Relaxed surfaces of MnCoFe (P21/m)

Miller indices refer to the conventional cell with roughly a = 2.5 Å, b = 4.1 Å, c = 7.1 Å, beta = 90.0°. A slab's termination, or an adsorbate's site, needn't be the most stable one. Unless it was free, the lattice is the bulk crystal's, which may come from another functional.

A (100) slab (10 Co, 10 Fe and 10 Mn atoms, net moment 82.5 μB), relaxed in r2SCAN:
30
Lattice="4.0554 0 0 0 7.0455 0 0 0 26.1781" pbc="T T F"
Mn 1.014 0.714 7.068
Fe 3.042 3.952 7.314
Co 1.014 5.093 8.056
Co 3.042 1.787 8.317
Mn 3.042 6.37 8.448
Fe 1.014 2.92 8.798
Mn 1.014 0.542 9.691
Fe 3.042 4.096 9.773
Co 1.014 5.167 10.502
Co 3.042 1.799 10.653
Mn 3.042 6.405 11.212
Fe 1.014 2.914 11.371
Mn 1.014 0.557 12.334
Fe 3.042 4.083 12.304
Co 1.014 5.176 13.034
Co 3.042 1.789 13.144
Mn 3.042 6.408 13.844
Fe 1.014 2.882 13.874
Fe 3.042 4.051 14.807
Mn 1.014 0.56 14.967
Co 1.014 5.166 15.525
Co 3.042 1.798 15.676
Fe 1.014 2.868 16.405
Mn 3.042 6.423 16.487
Fe 3.042 4.045 17.38
Mn 1.014 0.595 17.731
Co 1.014 5.178 17.861
Co 3.042 1.872 18.122
Fe 1.014 3.012 18.865
Mn 3.042 6.251 19.11

A (111) slab (12 Co, 12 Fe and 12 Mn atoms, net moment 99.7 μB), relaxed in r2SCAN:
36
Lattice="4.803 0 0 1.4025 7.3839 0 0 0 24.8455" pbc="T T F"
Mn 4.276 6.414 6.809
Mn 0.489 0.229 7.142
Fe 1.024 2.734 7.284
Fe 3.565 3.865 7.371
Co 1.444 5.038 7.476
Co 3.101 1.512 7.563
Mn 2.931 5.827 9.149
Fe 4.534 2.105 9.322
Co 4.959 4.465 9.332
Mn 5.381 6.988 9.305
Co 1.795 0.9 9.397
Fe 2.29 3.294 9.426
Mn 1.506 5.16 11.286
Co 0.457 0.27 11.428
Fe 3.161 1.464 11.354
Co 3.619 3.846 11.376
Fe 0.941 2.663 11.468
Mn 4.007 6.355 11.452
Fe 1.795 0.819 13.377
Co 2.278 3.212 13.417
Mn 4.934 4.511 13.393
Fe 4.378 2.018 13.491
Co 5.322 7.02 13.469
Mn 2.632 5.705 13.56
Fe 0.446 0.187 15.42
Co 0.941 2.582 15.449
Fe 3.004 1.376 15.524
Mn 3.56 3.877 15.54
Co 3.982 6.401 15.513
Mn 1.207 5.039 15.696
Co 4.438 1.97 17.283
Co 2.694 5.828 17.369
Fe 5.376 7.001 17.474
Fe 1.712 0.748 17.561
Mn 2.246 3.252 17.703
Mn 4.665 4.451 18.037

A (010) slab (6 Co, 6 Fe and 6 Mn atoms, net moment 50.2 μB), relaxed in r2SCAN:
18
Lattice="2.5735 0 0 0.0442 7.0454 0 0 0 24.4186" pbc="T T F"
Mn 2.033 0.653 7.019
Fe 0.542 3.004 7.227
Co 1.409 5.217 7.242
Mn 0.568 6.472 9.125
Co 1.273 1.834 9.164
Fe 2.132 4.103 9.19
Mn 2.041 0.602 11.191
Fe 0.516 2.941 11.204
Co 1.35 5.22 11.196
Co 1.268 1.826 13.223
Fe 2.102 4.104 13.215
Mn 0.576 6.444 13.228
Fe 0.486 2.942 15.228
Mn 2.05 0.573 15.294
Co 1.345 5.211 15.255
Co 1.208 1.829 17.177
Fe 2.076 4.041 17.191
Mn 0.585 6.392 17.4

A (10-2) slab (12 Co, 12 Fe and 12 Mn atoms, net moment 100 μB), relaxed in r2SCAN:
36
Lattice="4.0554 0 0 0 8.6992 0 0 0 24.8567" pbc="T T F"
Mn 3.042 7.824 6.87
Mn 1.014 0.963 7.09
Fe 1.014 3.756 7.216
Fe 3.042 5.234 7.357
Co 3.042 2.508 7.524
Co 1.014 6.496 7.48
Mn 3.042 0.657 9.111
Fe 1.014 5.121 9.328
Co 1.014 7.998 9.282
Mn 1.014 2.315 9.351
Co 3.042 3.84 9.398
Fe 3.042 6.673 9.353
Mn 3.042 2.18 11.293
Co 1.014 0.755 11.389
Co 3.042 5.317 11.418
Fe 1.014 6.648 11.353
Fe 3.042 8.142 11.413
Mn 1.014 3.819 11.485
Co 1.014 2.231 13.439
Mn 3.042 3.729 13.372
Fe 1.014 8.104 13.443
Fe 3.042 0.9 13.503
Co 3.042 6.793 13.468
Mn 1.014 5.368 13.563
Fe 1.014 0.874 15.504
Fe 3.042 2.426 15.529
Co 1.014 3.708 15.459
Mn 3.042 5.233 15.506
Co 3.042 8.249 15.575
Mn 1.014 6.891 15.746
Co 1.014 5.04 17.333
Co 3.042 1.052 17.377
Fe 1.014 2.314 17.499
Fe 3.042 3.791 17.641
Mn 3.042 6.585 17.766
Mn 1.014 8.423 17.987

A (10-1) slab (10 Co, 10 Fe and 10 Mn atoms, net moment 82.7 μB), relaxed in r2SCAN:
30
Lattice="4.0554 0 0 0 7.4856 0 0 0 25.7888" pbc="T T F"
Mn 1.014 0.64 7.029
Co 3.042 2.283 7.863
Fe 1.014 3.597 7.894
Fe 3.042 4.971 8.368
Mn 3.042 0.034 8.784
Co 1.014 6.154 8.785
Mn 1.014 1.6 9.489
Co 3.042 3.098 9.99
Fe 1.014 4.351 10.278
Fe 3.042 5.793 10.744
Co 1.014 7.062 11.087
Mn 3.042 0.975 11.336
Mn 1.014 2.483 11.984
Co 3.042 3.923 12.344
Fe 1.014 5.205 12.656
Fe 3.042 6.629 13.133
Co 1.014 0.424 13.445
Mn 3.042 1.864 13.805
Mn 1.014 3.372 14.453
Co 3.042 4.771 14.702
Fe 1.014 6.04 15.045
Fe 3.042 7.483 15.511
Co 1.014 1.249 15.798
Mn 3.042 2.748 16.3
Mn 1.014 4.313 17.005
Co 3.042 5.679 17.004
Fe 1.014 6.862 17.421
Fe 3.042 0.751 17.895
Co 1.014 2.065 17.926
Mn 3.042 3.707 18.76

A (001) slab (4 Co, 4 Fe and 4 Mn atoms, net moment 33.6 μB), relaxed in r2SCAN:
12
Lattice="2.5735 0 0 0 4.0554 0 0 0 27.2214" pbc="T T F"
Fe 0.444 3.042 7.21
Co 1.233 1.014 8.211
Mn 1.972 3.042 9.473
Mn 0.498 1.014 10.713
Co 1.285 3.042 11.921
Fe 2.028 1.014 13.045
Fe 0.413 3.042 14.177
Co 1.156 1.014 15.3
Mn 1.943 3.042 16.509
Mn 0.469 1.014 17.749
Co 1.208 3.042 19.011
Fe 1.997 1.014 20.011

A (013) slab (12 Co, 12 Fe and 12 Mn atoms, net moment 100.4 μB), relaxed in r2SCAN:
36
Lattice="2.5735 0 0 0.0442 14.059 0 0 0 24.5789" pbc="T T F"
Mn 0.434 0.436 7.133
Mn 2.04 3.002 7.118
Fe 0.55 7.697 7.242
Co 1.166 5.356 7.254
Fe 2.173 9.96 7.267
Co 1.385 12.21 7.384
Co 1.307 1.701 9.217
Mn 2.036 6.452 9.211
Co 1.283 8.821 9.202
Mn 0.545 4.078 9.253
Fe 0.509 11.115 9.259
Fe 2.101 13.449 9.258
Fe 0.462 0.594 11.232
Co 1.253 12.332 11.216
Fe 2.061 2.902 11.26
Mn 0.535 7.572 11.308
Mn 2.038 9.949 11.272
Co 1.326 5.211 11.352
Co 1.203 1.787 13.226
Fe 0.468 4.095 13.319
Fe 2.067 6.404 13.347
Mn 0.535 11.107 13.307
Mn 2.039 13.485 13.271
Co 1.32 8.725 13.362
Mn 1.984 2.92 15.326
Fe 0.473 7.608 15.321
Fe 2.064 9.942 15.32
Mn 0.494 0.545 15.368
Co 1.223 5.297 15.362
Co 1.29 12.236 15.377
Co 1.189 8.847 17.195
Co 1.364 1.642 17.324
Fe 0.4 11.097 17.312
Fe 2.023 13.36 17.337
Mn 2.095 6.562 17.446
Mn 0.489 3.996 17.461

A (12-2) slab (16 Co, 16 Fe and 16 Mn atoms, net moment 135.3 μB), relaxed in r2SCAN:
48
Lattice="6.5527 0 0 2.5446 7.7208 0 0 0 24.5621" pbc="T T F"
Mn 2.229 0.199 6.927
Mn 4.851 1.641 7.061
Fe 3.512 4.401 7.23
Fe 6.06 5.441 7.335
Co 8.608 6.658 7.342
Co 7.155 3.082 7.424
Mn 0.309 0.89 8.57
Mn 2.735 2.303 8.616
Co 6.673 7.391 8.589
Co 5.289 3.626 8.663
Fe 8.066 4.865 8.665
Fe 4.005 6.177 8.684
Mn 4.809 1.564 10.034
Co 2.157 0.292 10.114
Co 3.344 4.29 10.127
Fe 6.024 5.519 10.074
Mn 7.26 2.954 10.151
Fe 8.543 6.809 10.167
Mn 2.799 2.236 11.498
Fe 4.014 6.154 11.514
Co 6.679 0.931 11.559
Mn 5.223 3.618 11.598
Co 7.875 4.937 11.55
Fe 6.538 7.44 11.59
Fe 1.983 0.36 13.048
Co 4.675 1.577 13.012
Mn 7.326 2.896 12.965
Co 5.87 5.584 13.003
Fe 8.556 6.795 12.972
Mn 3.198 4.279 13.064
Co 2.653 2.225 14.435
Mn 5.29 3.561 14.411
Co 3.84 6.223 14.448
Fe 6.551 7.426 14.395
Fe 6.526 0.996 14.488
Mn 7.74 4.95 14.528
Fe 1.991 0.337 15.878
Fe 4.484 1.65 15.897
Co 7.26 2.888 15.899
Mn 3.262 4.212 15.947
Mn 5.688 5.625 15.992
Co 8.421 6.844 15.973
Co 5.395 3.432 17.138
Fe 6.49 1.074 17.227
Co 6.487 7.578 17.22
Fe 2.485 2.113 17.333
Mn 7.699 4.873 17.501
Mn 3.768 6.316 17.635

A (012) slab (8 Co, 8 Fe and 8 Mn atoms, net moment 67.1 μB), relaxed in r2SCAN:
24
Lattice="2.5735 0 0 0.0442 10.7436 0 0 0 24.5127" pbc="T T F"
Mn 2.146 8.705 7.184
Co 1.192 0.365 7.65
Fe 0.538 2.725 8.068
Fe 2.084 4.974 8.514
Co 1.24 7.203 8.997
Mn 0.577 9.545 9.398
Mn 2.01 1.147 9.764
Co 1.232 3.481 10.209
Fe 0.43 5.723 10.683
Fe 2.062 8.011 11.159
Co 1.343 10.282 11.648
Mn 0.496 1.865 12.033
Mn 1.989 4.203 12.48
Co 1.187 6.529 12.864
Fe 0.467 8.8 13.354
Fe 2.055 0.345 13.83
Co 1.253 2.587 14.304
Mn 0.475 4.921 14.748
Mn 1.952 7.267 15.114
Co 1.289 9.609 15.516
Fe 0.402 1.094 15.998
Fe 1.947 3.343 16.444
Co 1.293 5.703 16.863
Mn 0.384 8.106 17.329

A (104) slab (16 Co, 16 Fe and 16 Mn atoms, net moment 135.3 μB), relaxed in r2SCAN:
48
Lattice="4.0554 0 0 0 12.5105 0 0 0 24.6129" pbc="T T F"
Mn 3.042 10.415 6.928
Mn 1.014 0.053 7.121
Fe 1.014 4.12 7.326
Fe 3.042 6.037 7.299
Co 1.014 8.221 7.318
Co 3.042 1.863 7.541
Co 1.014 6.16 8.551
Mn 3.042 8.377 8.556
Fe 1.014 2.026 8.739
Fe 3.042 4.003 8.687
Mn 1.014 10.301 8.664
Co 3.042 12.364 8.701
Mn 3.042 6.216 10.036
Co 1.014 4.039 10.097
Fe 1.014 12.425 10.11
Fe 3.042 1.888 10.214
Mn 1.014 8.182 10.197
Co 3.042 10.313 10.207
Co 1.014 1.903 11.519
Mn 3.042 4.101 11.499
Fe 1.014 10.338 11.544
Mn 1.014 6.036 11.648
Fe 3.042 12.297 11.605
Co 3.042 8.204 11.654
Mn 3.042 1.972 12.965
Fe 1.014 8.222 13.008
Co 1.014 12.315 12.959
Mn 1.014 3.907 13.114
Co 3.042 6.105 13.094
Fe 3.042 10.181 13.069
Fe 1.014 6.121 14.399
Co 1.014 10.206 14.406
Mn 3.042 12.337 14.416
Co 3.042 3.969 14.516
Fe 3.042 8.094 14.503
Mn 1.014 1.792 14.577
Fe 1.014 4.006 15.926
Fe 3.042 5.982 15.874
Co 1.014 8.155 15.912
Mn 3.042 10.218 15.949
Co 3.042 1.849 16.062
Mn 1.014 12.142 16.057
Co 1.014 6.146 17.072
Fe 1.014 1.971 17.314
Fe 3.042 3.888 17.287
Co 3.042 12.298 17.295
Mn 3.042 7.956 17.492
Mn 1.014 10.104 17.685

A (102) slab (12 Co, 12 Fe and 12 Mn atoms, net moment 101.1 μB), relaxed in r2SCAN:
36
Lattice="4.0554 0 0 0 8.7513 0 0 0 26.5354" pbc="T T F"
Co 3.042 0.463 7.428
Mn 1.014 7.472 7.653
Fe 3.042 2.785 7.884
Mn 3.042 5.471 8.146
Fe 1.014 1.108 8.509
Co 1.014 3.44 9.055
Co 3.042 7.798 9.224
Mn 1.014 5.869 9.847
Fe 3.042 1.451 9.933
Mn 3.042 3.995 10.339
Fe 1.014 8.326 10.518
Co 1.014 1.913 11.163
Co 3.042 6.357 11.283
Mn 1.014 4.34 11.954
Fe 3.042 8.7 11.951
Mn 3.042 2.475 12.481
Fe 1.014 6.835 12.531
Co 1.014 0.417 13.211
Co 3.042 4.874 13.325
Fe 3.042 7.207 14.005
Mn 1.014 2.815 14.054
Mn 3.042 0.95 14.581
Fe 1.014 5.342 14.584
Co 1.014 7.685 15.252
Co 3.042 3.377 15.373
Fe 3.042 5.715 16.018
Mn 1.014 1.295 16.196
Fe 1.014 3.84 16.602
Mn 3.042 8.173 16.688
Co 1.014 6.244 17.312
Co 3.042 1.85 17.48
Fe 3.042 4.182 18.026
Mn 1.014 8.57 18.39
Fe 1.014 2.505 18.652
Mn 3.042 6.569 18.882
Co 1.014 4.827 19.107

A (110) slab (10 Co, 10 Fe and 10 Mn atoms, net moment 84.4 μB), relaxed in r2SCAN:
30
Lattice="4.803 0 0 0.0237 7.0455 0 0 0 24.9753" pbc="T T F"
Mn 1.041 6.651 7.029
Co 3.476 5.266 7.785
Fe 0.804 4.139 8.113
Fe 3.128 3.014 8.292
Co 0.435 1.843 8.81
Mn 2.62 0.577 8.989
Mn 0.124 6.421 9.356
Co 2.212 5.207 9.783
Fe 4.337 4.069 10.218
Fe 1.778 2.921 10.443
Co 3.884 1.778 10.878
Mn 1.25 0.576 11.287
Mn 3.535 6.399 11.504
Co 0.864 5.179 11.933
Fe 2.985 4.054 12.367
Fe 0.417 2.9 12.608
Co 2.538 1.775 13.042
Mn 4.67 0.555 13.472
Mn 2.152 6.377 13.689
Co 4.321 5.175 14.097
Fe 1.624 4.032 14.532
Fe 3.868 2.884 14.758
Co 1.19 1.747 15.192
Mn 3.278 0.532 15.62
Mn 0.782 6.376 15.986
Co 2.967 5.11 16.166
Fe 0.274 3.94 16.684
Fe 2.598 2.814 16.862
Co 4.729 1.688 17.19
Mn 2.361 0.302 17.947

A (101) slab (10 Co, 10 Fe and 10 Mn atoms, net moment 83.7 μB), relaxed in r2SCAN:
30
Lattice="4.0554 0 0 0 7.516 0 0 0 25.3672" pbc="T T F"
Mn 3.042 5.989 6.887
Fe 3.042 3.408 7.45
Co 3.042 0.992 7.678
Co 1.014 4.375 8.394
Mn 1.014 6.944 8.429
Fe 1.014 1.98 8.495
Mn 3.042 5.288 9.454
Co 3.042 0.28 9.818
Fe 3.042 2.735 9.768
Co 1.014 3.542 10.83
Fe 1.014 1.111 10.872
Mn 1.014 6.077 10.939
Mn 3.042 4.443 11.959
Fe 3.042 1.882 12.147
Co 3.042 6.958 12.17
Fe 1.014 0.256 13.22
Co 1.014 2.696 13.197
Mn 1.014 5.211 13.408
Mn 3.042 3.577 14.428
Fe 3.042 1.028 14.495
Co 3.042 6.112 14.537
Co 1.014 1.859 15.55
Fe 1.014 6.92 15.6
Mn 1.014 4.367 15.913
Fe 3.042 0.158 16.872
Mn 3.042 2.71 16.939
Co 3.042 5.279 16.973
Co 1.014 1.146 17.689
Fe 1.014 6.247 17.917
Mn 1.014 3.666 18.48
